Relaxed point defects in SmInS3 (Pnma)

Each is one defect in a periodic cell, named by the atoms that it adds and removes. Nearby atoms may have rearranged, and its site needn't be the most stable one. Unless it was free, the lattice is the bulk crystal's, which may come from another functional.

One S vacancy (In16S47Sm16, charge +2), relaxed in r2SCAN:
79
Lattice="7.9173 -7.9135 0 7.9173 7.9135 0 0 0 13.4952" pbc="T T T"
S 9.093 -2.898 0.206
S 9.055 0.99 0.235
S 9.095 4.878 0.206
In 13.309 0.987 0.742
In 5.27 -2.974 0.782
In 5.181 0.989 0.76
In 5.272 4.956 0.78
S 3.605 -0.942 1.509
S 3.606 2.927 1.512
S 11.798 -0.965 1.598
S 11.803 2.944 1.598
Sm 8.674 -0.944 2.333
Sm 8.67 2.926 2.332
Sm 8.682 -4.821 2.456
Sm 8.682 6.803 2.458
S 6.502 -2.92 2.927
S 6.428 0.99 2.924
S 14.59 0.988 2.885
S 6.501 4.9 2.927
S 10.465 -2.943 3.82
S 2.526 0.986 3.801
S 10.466 0.987 3.806
S 10.465 4.92 3.822
Sm 4.721 -0.981 4.491
Sm 12.645 -0.992 4.466
Sm 4.718 2.954 4.488
Sm 12.643 2.966 4.464
S 7.718 -4.921 5.153
S 7.703 -0.981 5.152
S 7.703 2.954 5.15
S 7.718 6.894 5.153
In 9.204 -2.94 5.984
In 1.289 0.989 5.964
In 9.192 0.988 5.964
In 9.202 4.915 5.983
S 13.058 0.985 6.511
S 5.117 -2.965 6.563
S 5.105 0.988 6.575
S 5.117 4.939 6.563
S 10.696 -4.938 6.922
S 2.778 -0.994 6.918
S 10.702 -0.975 6.927
S 10.703 2.955 6.929
In 6.624 -4.941 7.517
In 14.543 -0.997 7.517
In 6.612 -0.987 7.554
In 6.612 2.963 7.552
S 8.118 -6.924 8.331
S 8.097 -2.963 8.37
S 8.096 0.989 8.364
S 8.1 4.941 8.37
Sm 3.182 -2.974 9.006
Sm 11.103 -2.956 9.008
Sm 3.191 0.987 9.045
Sm 11.071 0.986 9.049
S 5.334 -4.96 9.631
S 13.256 -0.977 9.634
S 5.341 -0.974 9.711
S 5.337 2.953 9.707
S 9.326 -4.941 10.569
S 1.405 -1 10.572
S 9.311 -0.985 10.599
S 9.316 2.958 10.596
Sm 7.006 -6.924 11.027
Sm 7.203 -2.974 11.203
Sm 7.137 0.988 11.174
Sm 7.202 4.94 11.203
S 4.24 -3.12 11.89
S 12.157 -2.821 11.888
S 12.071 0.987 11.895
S 3.917 0.989 11.96
In 10.671 -4.705 12.619
In 2.755 -1.231 12.617
In 10.572 -0.925 12.759
In 10.572 2.903 12.759
S 7.033 -5.125 13.272
S 6.692 -0.989 13.309
S 14.944 -0.823 13.268
S 6.689 2.963 13.313

One S vacancy (In16S47Sm16, charge -2), relaxed in r2SCAN:
79
Lattice="7.9173 -7.9135 0 7.9173 7.9135 0 0 0 13.4952" pbc="T T T"
S 9.055 -2.984 0.17
S 1.114 0.993 0.185
S 9.066 0.996 0.223
S 9.058 4.971 0.174
In 5.199 -2.926 0.758
In 5.229 0.993 0.758
In 13.084 0.989 0.814
In 5.205 4.914 0.769
S 3.72 -0.961 1.577
S 11.644 -1.019 1.599
S 3.723 2.951 1.578
S 11.644 3.009 1.59
Sm 8.663 -4.931 2.319
Sm 8.683 -0.975 2.31
Sm 8.698 2.961 2.318
Sm 8.665 6.929 2.328
S 6.504 -2.92 2.881
S 6.503 0.991 2.896
S 14.411 0.993 2.899
S 6.511 4.91 2.894
S 10.474 -2.981 3.838
S 10.502 0.995 3.817
S 10.469 4.964 3.841
S 2.547 0.989 3.894
Sm 4.706 -0.987 4.467
Sm 4.709 2.972 4.473
Sm 12.725 -1.009 4.615
Sm 12.714 2.99 4.61
S 7.709 -4.923 5.002
S 7.717 6.931 5.031
S 7.741 -0.973 5.098
S 7.742 2.948 5.102
In 9.135 -3.001 5.938
In 9.229 0.989 5.945
In 9.127 4.987 5.943
In 1.159 1.014 6.026
S 5.135 -2.87 6.534
S 5.163 0.985 6.538
S 13.09 0.998 6.532
S 5.149 4.853 6.532
S 10.733 -1.005 6.917
S 10.73 2.989 6.923
S 10.653 -5.011 7.017
S 2.706 -0.899 7.035
In 6.668 -0.995 7.499
In 6.669 2.966 7.5
In 7.137 -5.342 7.811
In 15.048 -0.608 7.845
S 8.164 -2.897 8.335
S 8.153 0.987 8.324
S 8.165 4.864 8.342
Sm 3.205 -2.982 8.96
Sm 11.124 -2.941 8.973
Sm 3.345 0.99 9.044
Sm 11.204 0.984 8.97
S 5.396 -4.968 9.682
S 5.403 -0.974 9.665
S 13.284 -0.991 9.705
S 5.393 2.957 9.661
S 9.221 -5.064 10.48
S 1.287 -0.884 10.5
S 9.292 -0.99 10.584
S 9.305 2.959 10.576
Sm 7.108 -2.984 11.154
Sm 7.173 0.992 11.177
Sm 7.108 4.945 11.156
Sm 7.036 -6.927 11.312
S 12.006 -3.008 11.846
S 4.096 -2.935 11.832
S 4.109 0.981 11.87
S 12.021 0.986 11.908
In 10.502 -4.972 12.663
In 2.586 -0.971 12.667
In 10.556 -1.006 12.717
In 10.558 2.986 12.713
S 6.686 -4.924 13.302
S 6.716 -0.986 13.254
S 14.604 -1.013 13.303
S 6.713 2.971 13.259

One S vacancy (In16S47Sm16, charge +1, atomic moments summing to 0.5 μB), loosely relaxed in r2SCAN:
79
Lattice="7.9173 -7.9135 0 7.9173 7.9135 0 0 0 13.4952" pbc="T T T"
S 9.096 -2.922 0.22
S 9.066 0.993 0.232
S 9.088 4.891 0.233
In 13.296 0.985 0.736
In 5.266 -2.969 0.781
In 5.198 0.981 0.776
In 5.265 4.948 0.78
S 3.697 -0.971 1.597
S 11.785 -0.963 1.593
S 3.665 2.936 1.565
S 11.794 2.938 1.594
Sm 8.687 -0.962 2.33
Sm 8.676 2.939 2.332
Sm 8.716 -4.897 2.401
Sm 8.727 6.867 2.387
S 6.531 -2.949 2.909
S 6.469 0.991 2.923
S 14.552 0.986 2.889
S 6.521 4.92 2.912
S 10.476 -2.948 3.822
S 2.553 0.99 3.829
S 10.471 0.986 3.815
S 10.472 4.916 3.822
Sm 12.663 -0.991 4.442
Sm 12.659 2.965 4.441
Sm 4.733 -0.989 4.465
Sm 4.733 2.96 4.466
S 7.729 -4.926 5.143
S 7.714 -0.988 5.149
S 7.73 6.899 5.138
S 7.71 2.958 5.151
In 9.21 -2.949 5.981
In 1.289 0.988 5.966
In 9.197 0.988 5.968
In 9.208 4.924 5.979
S 13.052 0.985 6.509
S 5.115 -2.971 6.551
S 5.112 0.987 6.56
S 5.118 4.944 6.553
S 10.698 -4.938 6.938
S 2.779 -0.997 6.93
S 10.7 -0.979 6.942
S 10.699 2.957 6.944
In 6.614 -4.938 7.51
In 6.608 -0.989 7.541
In 14.538 -0.999 7.506
In 6.61 2.965 7.543
S 8.103 -6.922 8.327
S 8.089 -2.966 8.37
S 8.09 0.989 8.366
S 8.095 4.943 8.368
Sm 3.163 -2.965 9.033
Sm 11.09 -2.962 9.027
Sm 3.172 0.986 9.051
Sm 11.065 0.989 9.053
S 5.33 -4.946 9.642
S 13.251 -0.982 9.634
S 5.334 -0.978 9.692
S 5.332 2.958 9.69
S 9.321 -4.955 10.571
S 1.401 -0.986 10.564
S 9.305 -0.99 10.598
S 9.308 2.964 10.6
Sm 7.007 -6.928 11.031
Sm 7.18 -2.971 11.207
Sm 7.108 0.987 11.184
Sm 7.188 4.943 11.208
S 4.183 -3.036 11.913
S 12.12 -2.872 11.895
S 4.003 0.993 11.942
S 12.057 0.989 11.886
In 10.633 -4.79 12.663
In 2.67 -1.109 12.699
In 10.571 -0.944 12.752
In 10.575 2.93 12.755
S 6.98 -5.103 13.243
S 14.882 -0.856 13.241
S 6.715 -0.996 13.295
S 6.703 2.964 13.298

One S vacancy (In16S47Sm16, charge -1, atomic moments summing to 0.7 μB), relaxed in r2SCAN:
79
Lattice="7.9173 -7.9135 0 7.9173 7.9135 0 0 0 13.4952" pbc="T T T"
S 9.061 -2.989 0.154
S 1.131 0.994 0.193
S 9.067 0.995 0.203
S 9.064 4.974 0.156
In 5.205 -2.938 0.767
In 5.236 0.994 0.762
In 13.094 0.989 0.82
In 5.211 4.921 0.771
S 3.727 -0.967 1.578
S 11.643 -1.015 1.602
S 3.729 2.955 1.578
S 11.644 2.999 1.598
Sm 8.66 -4.941 2.322
Sm 8.676 -0.985 2.299
Sm 8.687 2.969 2.304
Sm 8.665 6.927 2.322
S 6.507 -2.941 2.896
S 6.514 0.99 2.895
S 14.418 0.992 2.915
S 6.509 4.923 2.903
S 10.461 -2.992 3.836
S 10.494 0.994 3.824
S 10.465 4.971 3.837
S 2.532 0.989 3.877
Sm 4.713 -0.982 4.462
Sm 4.707 2.966 4.467
Sm 12.699 -1.008 4.584
Sm 12.693 2.987 4.587
S 7.687 -4.932 5.088
S 7.736 -0.976 5.106
S 7.735 2.954 5.108
S 7.693 6.919 5.091
In 9.148 -2.985 5.947
In 9.216 0.99 5.949
In 9.146 4.968 5.947
In 1.204 0.998 6.019
S 5.125 -2.888 6.529
S 5.159 0.986 6.537
S 13.057 0.992 6.548
S 5.13 4.871 6.526
S 10.713 -1.005 6.934
S 10.711 2.992 6.932
S 10.644 -5.006 7.014
S 2.713 -0.915 7.029
In 6.653 -1.013 7.497
In 6.651 2.986 7.496
In 7.071 -5.354 7.767
In 14.98 -0.597 7.767
S 8.138 -2.965 8.334
S 8.13 0.99 8.322
S 8.137 4.939 8.336
Sm 3.204 -2.977 8.97
Sm 11.122 -2.955 8.975
Sm 11.158 0.994 8.998
Sm 3.355 0.995 9.052
S 5.428 -4.976 9.671
S 5.398 -0.979 9.661
S 13.334 -0.959 9.673
S 5.399 2.967 9.663
S 9.24 -5.063 10.486
S 1.317 -0.878 10.492
S 9.308 -0.992 10.561
S 9.308 2.969 10.563
Sm 7.126 -2.981 11.167
Sm 7.177 0.987 11.18
Sm 7.128 4.96 11.166
Sm 7.066 -6.925 11.323
S 4.114 -2.952 11.832
S 12.028 -2.985 11.839
S 4.129 0.986 11.874
S 12.033 0.986 11.898
In 10.525 -4.963 12.665
In 2.609 -0.973 12.664
In 10.561 -1.001 12.711
In 10.565 2.981 12.709
S 6.698 -4.931 13.316
S 6.724 -0.991 13.271
S 14.616 -1.004 13.318
S 6.727 2.973 13.269

One Sm vacancy (In16S48Sm15, charge -3), relaxed in r2SCAN:
79
Lattice="7.9173 -7.9135 0 7.9173 7.9135 0 0 0 13.4952" pbc="T T T"
S 9.08 0.991 0.197
S 9.095 -2.969 0.265
S 1.164 0.991 0.251
S 9.095 4.95 0.264
In 5.251 -2.967 0.769
In 5.218 0.987 0.751
In 13.178 0.988 0.758
In 5.251 4.944 0.767
S 3.768 -1.004 1.627
S 11.684 -0.973 1.592
S 3.771 2.984 1.627
S 11.683 2.952 1.591
Sm 8.722 -4.947 2.348
Sm 8.696 -0.983 2.303
Sm 8.696 2.964 2.303
Sm 8.721 6.933 2.345
S 6.511 -2.98 2.928
S 6.519 0.991 2.879
S 14.416 0.991 2.919
S 6.514 4.96 2.924
S 10.462 -2.921 3.78
S 2.542 0.989 3.849
S 10.483 0.986 3.818
S 10.459 4.896 3.778
Sm 4.741 -0.982 4.448
Sm 12.678 -0.99 4.443
Sm 4.741 2.956 4.449
Sm 12.677 2.966 4.444
S 7.75 -4.995 5.145
S 7.748 -1.007 5.133
S 7.747 2.983 5.134
S 7.748 6.972 5.143
In 9.232 -3.008 5.95
In 9.231 4.989 5.949
In 9.222 0.99 5.965
In 1.469 0.99 6.168
S 5.202 0.986 6.407
S 5.151 -2.988 6.537
S 13.014 0.988 6.478
S 5.151 4.962 6.538
S 10.768 -4.879 6.835
S 2.85 -1.055 6.834
S 10.697 -0.997 6.963
S 10.696 2.978 6.964
In 6.625 -4.966 7.518
In 6.606 -0.988 7.534
In 14.543 -0.969 7.516
In 6.607 2.966 7.534
S 8.131 -2.991 8.319
S 8.107 0.99 8.328
S 8.13 4.971 8.32
S 8.027 -6.924 8.371
Sm 11.086 -3.108 9.04
Sm 3.168 -2.821 9.04
Sm 11.094 0.988 9.04
S 5.293 -4.932 9.633
S 13.217 -1.001 9.636
S 5.489 -1.072 9.733
S 5.483 3.053 9.729
S 9.18 -4.865 10.643
S 1.258 -1.073 10.647
S 9.299 -0.979 10.575
S 9.307 2.958 10.57
Sm 7.066 0.995 11.139
Sm 7.167 -6.922 11.157
Sm 7.14 -2.961 11.172
Sm 7.141 4.927 11.174
S 4.111 -2.958 11.894
S 12.026 -2.977 11.892
S 12.057 0.988 11.876
S 4.156 0.988 11.954
In 10.557 -4.972 12.692
In 2.639 -0.962 12.693
In 10.566 -0.992 12.711
In 10.565 2.972 12.711
S 6.727 -4.95 13.306
S 6.753 -1.009 13.303
S 14.644 -0.989 13.3
S 6.752 2.984 13.309

One In vacancy (In15S48Sm16, charge -3), relaxed in r2SCAN:
79
Lattice="7.9173 -7.9135 0 7.9173 7.9135 0 0 0 13.4952" pbc="T T T"
S 9.094 0.991 0.228
S 9.097 -2.968 0.26
S 1.177 0.989 0.284
S 9.099 4.949 0.26
In 5.276 -2.981 0.752
In 5.241 0.989 0.76
In 13.21 0.987 0.751
In 5.277 4.957 0.752
S 3.799 -1.011 1.614
S 11.715 -0.976 1.6
S 3.797 2.99 1.612
S 11.717 2.956 1.602
Sm 8.683 -0.982 2.319
Sm 8.682 2.966 2.32
Sm 8.8 -4.994 2.468
Sm 8.809 6.978 2.474
S 6.544 -2.956 2.882
S 6.528 0.99 2.891
S 14.465 0.989 2.913
S 6.54 4.931 2.885
S 10.491 -2.947 3.841
S 10.474 0.988 3.81
S 10.495 4.923 3.843
S 2.558 0.986 3.911
Sm 12.781 -1.021 4.458
Sm 4.573 -0.946 4.504
Sm 4.571 2.924 4.504
Sm 12.783 2.996 4.458
S 7.713 -4.899 5.13
S 7.701 -0.967 5.142
S 7.701 2.942 5.143
S 7.714 6.874 5.129
In 9.21 0.989 5.948
In 9.159 -2.987 5.96
In 9.159 4.965 5.961
S 13.059 0.987 6.511
S 5.158 -2.994 6.566
S 5.082 0.986 6.581
S 5.159 4.968 6.563
S 10.693 -0.979 6.93
S 10.693 2.96 6.931
S 10.663 -4.849 7.012
S 2.745 -1.083 7.012
In 6.776 -5.027 7.476
In 6.609 -1.004 7.523
In 14.694 -0.909 7.476
In 6.607 2.98 7.522
S 8.097 0.99 8.337
S 8.113 -2.945 8.377
S 8.111 4.924 8.376
S 8.115 -6.923 8.456
Sm 3.015 0.99 8.816
Sm 3.211 -2.97 8.98
Sm 11.128 -2.965 8.981
Sm 11.12 0.99 9.012
S 5.369 -4.947 9.592
S 13.286 -0.987 9.592
S 5.362 -0.982 9.675
S 5.36 2.961 9.674
S 9.285 -4.923 10.608
S 1.367 -1.016 10.608
S 9.295 -0.97 10.589
S 9.295 2.944 10.589
Sm 7.123 -6.926 11.118
Sm 7.118 -2.973 11.146
Sm 7.118 4.943 11.147
Sm 7.115 0.987 11.153
S 4.127 -2.964 11.88
S 12.045 -2.976 11.88
S 4.114 0.987 11.9
S 12.041 0.988 11.868
In 10.55 -4.954 12.745
In 2.632 -0.983 12.745
In 10.571 -1 12.727
In 10.571 2.979 12.727
S 6.738 -4.951 13.23
S 6.743 -0.987 13.245
S 14.653 -0.989 13.222
S 6.744 2.962 13.245

One In vacancy (In15S48Sm16, charge -2, atomic moments summing to 0.7 μB), relaxed in r2SCAN:
79
Lattice="7.9173 -7.9135 0 7.9173 7.9135 0 0 0 13.4952" pbc="T T T"
S 9.091 0.99 0.218
S 9.096 4.947 0.249
S 9.096 -2.967 0.25
S 1.178 0.99 0.268
In 5.28 -2.983 0.755
In 5.246 0.989 0.756
In 13.216 0.988 0.757
In 5.278 4.962 0.756
S 3.797 -1.008 1.608
S 11.714 -0.973 1.599
S 3.797 2.989 1.607
S 11.716 2.954 1.599
Sm 8.687 -0.986 2.308
Sm 8.687 2.967 2.309
Sm 8.796 -4.994 2.454
Sm 8.795 6.977 2.455
S 6.541 -2.959 2.89
S 6.526 0.989 2.89
S 14.465 0.99 2.931
S 6.54 4.937 2.892
S 10.493 -2.947 3.838
S 10.492 0.988 3.815
S 10.493 4.922 3.834
S 2.528 0.991 3.905
Sm 12.766 -1.019 4.432
Sm 4.601 -0.942 4.44
Sm 4.595 2.921 4.449
Sm 12.76 2.991 4.427
S 7.714 -0.952 5.145
S 7.713 2.924 5.145
S 7.728 -4.869 5.169
S 7.738 6.848 5.168
In 9.175 -2.947 5.966
In 9.231 0.989 5.954
In 9.173 4.922 5.962
S 5.145 -2.94 6.483
S 5.067 0.985 6.55
S 13.063 0.988 6.506
S 5.143 4.92 6.495
S 2.744 -1.114 7.047
S 10.701 -0.987 6.964
S 10.701 2.973 6.969
S 10.649 -4.832 7.051
In 6.775 -5.048 7.49
In 6.597 -0.984 7.516
In 14.69 -0.895 7.486
In 6.596 2.966 7.514
S 8.092 0.992 8.331
S 8.071 -2.946 8.358
S 8.077 4.927 8.361
S 8.14 -6.928 8.453
Sm 3.057 0.993 8.87
Sm 11.099 -2.96 9.037
Sm 11.121 0.99 9.035
Sm 3.171 -2.977 9.05
S 5.362 -4.942 9.589
S 13.281 -0.99 9.591
S 5.348 -0.982 9.665
S 5.351 2.959 9.666
S 9.287 -4.915 10.604
S 1.371 -1.025 10.604
S 9.301 -0.975 10.58
S 9.3 2.948 10.582
Sm 7.127 -6.927 11.128
Sm 7.121 -2.971 11.157
Sm 7.116 0.986 11.163
Sm 7.123 4.944 11.161
S 4.135 -2.969 11.887
S 12.052 -2.971 11.886
S 4.114 0.987 11.893
S 12.047 0.987 11.867
In 10.55 -4.95 12.741
In 2.632 -0.985 12.743
In 10.571 -0.997 12.726
In 10.572 2.974 12.727
S 6.744 -4.953 13.237
S 14.663 -0.986 13.239
S 6.745 -0.988 13.253
S 6.745 2.963 13.254

One interstitial S atom (In16S49Sm16, charge -2), loosely relaxed in r2SCAN:
81
Lattice="7.9173 -7.9135 0 7.9173 7.9135 0 0 0 13.4952" pbc="T T T"
S 9.043 -2.997 0.196
S 9.041 1.023 0.192
S 1.189 0.936 0.393
S 9.107 5.002 0.391
In 5.298 -3.019 0.776
In 5.299 1.041 0.778
In 13.218 1.018 0.825
In 5.311 4.921 0.82
S 3.921 -0.988 1.635
S 11.513 -0.986 1.551
S 3.763 2.968 1.592
S 11.676 2.973 1.593
S 14.507 -0.984 1.684
Sm 8.703 -0.987 2.292
Sm 8.69 -4.906 2.371
Sm 8.696 2.937 2.374
Sm 1.225 -0.989 2.472
S 6.572 -2.91 2.921
S 6.574 0.936 2.923
S 14.295 1.482 3.153
S 6.382 4.457 3.154
S 10.482 -2.967 3.836
S 10.478 0.992 3.836
S 2.639 1.01 3.903
S 10.557 4.923 3.906
Sm 13.009 -0.987 4.033
Sm 4.874 -0.991 4.441
Sm 4.662 2.927 4.517
Sm 12.578 3.004 4.52
S 7.797 6.925 5.064
S 7.824 -4.86 5.22
S 7.748 -0.992 5.188
S 7.822 2.883 5.224
In 9.28 -2.933 6.013
In 1.31 1.014 6.011
In 9.276 0.954 6.014
In 9.229 4.926 6.013
S 13 0.99 6.483
S 5.083 4.944 6.482
S 5.141 -2.932 6.573
S 5.142 0.949 6.569
S 10.711 -4.957 7.048
S 2.781 -0.985 6.966
S 10.635 -0.986 7.079
S 10.707 2.98 7.057
In 14.414 -0.988 7.377
In 6.567 -4.96 7.491
In 6.564 2.981 7.493
In 6.668 -0.99 7.571
S 8.033 -6.965 8.29
S 8.031 4.992 8.288
S 8.069 -3.007 8.41
S 8.065 1.03 8.414
Sm 11.018 -2.971 9.111
Sm 3.174 -2.932 9.097
Sm 3.172 0.957 9.094
Sm 11.008 0.998 9.115
S 13.113 -0.985 9.496
S 5.284 -4.897 9.64
S 5.282 2.915 9.642
S 5.373 -0.989 9.7
S 1.54 -0.987 10.473
S 9.282 -4.988 10.6
S 9.263 -0.994 10.606
S 9.285 3.011 10.598
Sm 6.972 -6.891 10.93
Sm 6.969 4.897 10.925
Sm 7.123 -2.979 11.205
Sm 7.129 0.987 11.21
S 4.117 -2.955 11.934
S 12.006 -3.013 11.908
S 4.12 0.972 11.937
S 12.009 1.028 11.913
S 14.637 -1.002 12.423
In 2.584 -0.99 12.734
In 10.582 -0.991 12.703
In 10.516 -4.997 12.768
In 10.516 3.019 12.769
S 6.743 3.023 13.243
S 6.743 -5.004 13.252
S 6.758 -0.993 13.271

One interstitial Sm atom (In16S48Sm17, charge +3), loosely relaxed in r2SCAN:
81
Lattice="7.9173 -7.9135 0 7.9173 7.9135 0 0 0 13.4952" pbc="T T T"
S 1.012 0.783 0.281
S 8.928 1.199 0.284
S 9.298 -2.966 0.44
In 7.26 4.942 0.553
In 5.327 -2.969 0.778
In 5.334 0.842 0.792
In 13.253 1.135 0.793
S 9.559 4.945 0.808
Sm 12.135 -2.966 0.888
S 11.486 -0.529 1.605
S 3.565 2.509 1.604
S 3.87 -1.022 1.662
S 11.788 3.001 1.663
Sm 8.675 -4.965 2.375
Sm 8.674 -0.964 2.375
Sm 1.112 -0.898 2.68
Sm 9.027 2.88 2.684
S 6.342 4.944 2.848
S 6.584 -2.966 2.935
S 14.512 0.914 2.911
S 6.595 1.067 2.909
S 10.576 -2.969 3.745
S 2.629 0.961 3.987
S 10.541 1.011 3.986
S 10.618 4.944 4.009
Sm 12.65 -0.945 4.44
Sm 4.734 2.919 4.44
Sm 4.859 -1.007 4.462
Sm 12.779 2.977 4.459
S 7.762 -4.964 5.146
S 7.76 -0.975 5.149
S 7.729 3.004 5.183
S 7.731 6.883 5.181
In 9.234 -2.968 5.922
In 1.273 0.962 6.065
In 9.189 1.015 6.067
In 9.236 4.944 6.075
S 5.136 -2.972 6.543
S 5.097 0.962 6.521
S 13.016 1.011 6.519
S 5.066 4.943 6.461
S 10.662 -4.955 6.95
S 10.661 -0.98 6.952
S 2.755 -1.01 7.077
S 10.672 2.986 7.079
In 6.57 -4.943 7.536
In 6.569 -0.997 7.536
In 14.425 -0.986 7.477
In 6.506 2.961 7.48
S 8.066 -2.969 8.328
S 7.977 4.946 8.323
S 8.01 -6.96 8.362
S 8.008 1.022 8.363
Sm 10.917 -2.97 9.001
Sm 3.049 0.948 9.087
Sm 10.967 1.026 9.089
Sm 3.067 -2.967 9.151
S 13.072 -0.94 9.57
S 5.151 2.915 9.57
S 5.289 -4.935 9.683
S 5.291 -1.003 9.685
S 9.142 -5.003 10.566
S 1.262 -1.059 10.644
S 9.141 -0.938 10.564
S 9.183 3.029 10.641
Sm 6.64 4.941 10.783
Sm 6.959 -2.973 11.041
Sm 7.073 -6.941 11.098
Sm 7.074 1.003 11.099
S 11.71 -2.97 11.719
S 4.109 0.949 11.888
S 12.025 1.02 11.889
S 4.037 -2.973 11.965
In 10.404 -5.152 12.665
In 2.636 -0.929 12.717
In 10.397 -0.787 12.666
In 10.554 2.902 12.716
S 14.17 -1.112 12.934
S 6.248 3.086 12.934
S 6.803 -4.915 13.243
S 6.801 -1.025 13.239

One interstitial Sm atom (In16S48Sm17, charge +2, atomic moments summing to 0.6 μB), loosely relaxed in r2SCAN:
81
Lattice="7.9173 -7.9135 0 7.9173 7.9135 0 0 0 13.4952" pbc="T T T"
S 1.02 0.794 0.331
S 8.978 1.248 0.382
S 9.312 -3.039 0.486
In 7.275 4.888 0.506
In 5.372 -2.959 0.761
Sm 12.129 -2.9 0.817
In 5.372 0.849 0.78
In 13.259 1.126 0.798
S 9.57 4.975 0.803
S 3.648 2.547 1.619
S 3.902 -1.014 1.651
S 11.82 3.029 1.664
S 11.587 -0.542 1.783
Sm 8.755 -4.98 2.429
Sm 8.781 -0.956 2.381
Sm 1.108 -0.905 2.691
Sm 9.047 2.9 2.702
S 6.398 4.936 2.813
S 6.641 -2.96 2.909
S 14.55 0.937 2.912
S 6.636 1.049 2.897
S 10.589 -2.983 3.781
S 2.635 0.962 3.991
S 10.563 1.059 4.03
S 10.631 4.964 4.019
Sm 4.929 -1.002 4.385
Sm 12.682 -0.918 4.416
Sm 4.777 2.92 4.379
Sm 12.84 2.984 4.4
S 7.798 -0.972 5.14
S 7.78 -4.967 5.165
S 7.741 3.011 5.19
S 7.74 6.881 5.194
In 9.25 -2.968 5.943
In 1.286 0.953 6.081
In 9.204 1.023 6.087
In 9.249 4.945 6.091
S 5.149 -2.961 6.446
S 5.105 0.949 6.431
S 5.067 4.937 6.424
S 13.017 1.027 6.476
S 10.645 -4.973 7.006
S 10.653 -0.975 6.995
S 2.72 -1.015 7.156
S 10.638 3.001 7.163
In 6.476 2.957 7.45
In 6.532 -4.937 7.517
In 6.528 -0.998 7.501
In 14.384 -0.987 7.473
S 8.024 -2.964 8.321
S 7.974 1.016 8.347
S 7.938 4.947 8.329
S 7.965 -6.963 8.362
Sm 10.855 -2.976 9.031
Sm 2.975 0.946 9.138
Sm 10.902 1.021 9.142
Sm 2.975 -2.97 9.212
S 5.136 2.871 9.535
S 13.031 -0.939 9.568
S 5.252 -4.929 9.661
S 5.252 -1.006 9.655
S 9.132 -0.939 10.547
S 9.102 -5.018 10.576
S 1.223 -1.052 10.671
S 9.159 3.013 10.672
Sm 6.58 4.916 10.765
Sm 6.921 -2.973 11.014
Sm 7.022 0.977 11.04
Sm 6.987 -6.935 11.076
S 11.707 -3.064 11.664
S 4.084 0.945 11.889
S 12.028 1.05 11.896
S 4.029 -2.951 11.962
In 10.373 -5.159 12.685
In 2.616 -0.92 12.73
In 10.384 -0.78 12.676
In 10.565 2.917 12.741
S 14.161 -1.141 12.924
S 6.264 3.035 12.889
S 6.783 -4.905 13.179
S 6.83 -1.016 13.191

One interstitial In atom (In17S48Sm16, charge +3), relaxed in r2SCAN:
81
Lattice="7.9173 -7.9135 0 7.9173 7.9135 0 0 0 13.4952" pbc="T T T"
S 1.057 0.924 0.317
S 8.975 5.012 0.315
S 9.343 -2.973 0.679
S 9.351 0.993 0.683
In 5.245 -3.03 0.807
In 5.247 1.051 0.808
In 13.19 1.141 0.867
In 5.275 4.791 0.864
S 11.773 -0.989 1.423
S 3.854 -0.987 1.562
S 3.736 2.918 1.635
S 11.652 3.019 1.635
Sm 8.62 -4.979 2.444
Sm 8.62 3.003 2.443
Sm 8.838 6.926 2.49
Sm 9.034 -0.988 2.715
S 6.544 -2.936 2.931
S 6.544 0.96 2.934
S 14.463 0.98 2.973
S 6.548 4.954 2.969
S 2.578 0.97 3.847
S 10.494 4.962 3.845
S 10.633 -2.964 3.934
S 10.637 0.981 3.937
Sm 4.782 -0.992 4.409
Sm 12.735 -0.993 4.513
Sm 4.781 2.94 4.453
Sm 12.7 2.993 4.456
S 7.769 -4.927 5.174
S 7.78 -0.993 5.214
S 7.771 2.945 5.174
S 7.728 6.921 5.188
In 9.272 -2.967 6.029
In 1.31 0.98 5.994
In 9.272 0.987 6.029
In 9.23 4.953 5.994
S 5.112 -2.957 6.503
S 5.112 0.975 6.499
S 13.049 0.989 6.586
S 5.131 4.939 6.585
S 10.696 -4.963 6.987
S 2.757 -0.988 6.979
S 10.724 -0.989 7.032
S 10.699 2.984 6.987
In 6.605 -4.922 7.48
In 6.562 -0.99 7.488
In 6.604 2.941 7.479
In 14.523 -0.991 7.551
S 8.061 -6.905 8.37
S 8.073 -2.935 8.358
S 8.075 0.958 8.358
S 8.06 4.925 8.369
Sm 11.087 -3.015 9.041
Sm 11.087 1.035 9.044
Sm 3.048 -2.95 9.07
Sm 3.044 0.971 9.073
S 5.263 -4.918 9.573
S 5.201 -0.99 9.574
S 5.263 2.94 9.573
S 13.2 -0.99 9.703
S 9.186 -4.891 10.638
S 1.325 -0.994 10.589
S 9.51 -0.995 10.615
S 9.187 2.904 10.64
Sm 6.79 -3.065 10.906
Sm 6.786 1.079 10.901
Sm 7.134 -6.91 11.135
Sm 7.138 4.923 11.137
S 12.1 -3.332 11.86
S 4.013 -2.966 11.904
S 4.01 0.985 11.902
S 12.099 1.348 11.854
In 11.877 -0.991 12.272
In 10.396 -5.066 12.795
In 2.563 -0.989 12.761
S 6.448 -0.99 12.812
In 10.4 3.089 12.794
In 8.838 -0.986 12.93
S 14.417 -0.991 13.016
S 6.779 2.859 13.25
S 6.776 -4.849 13.254
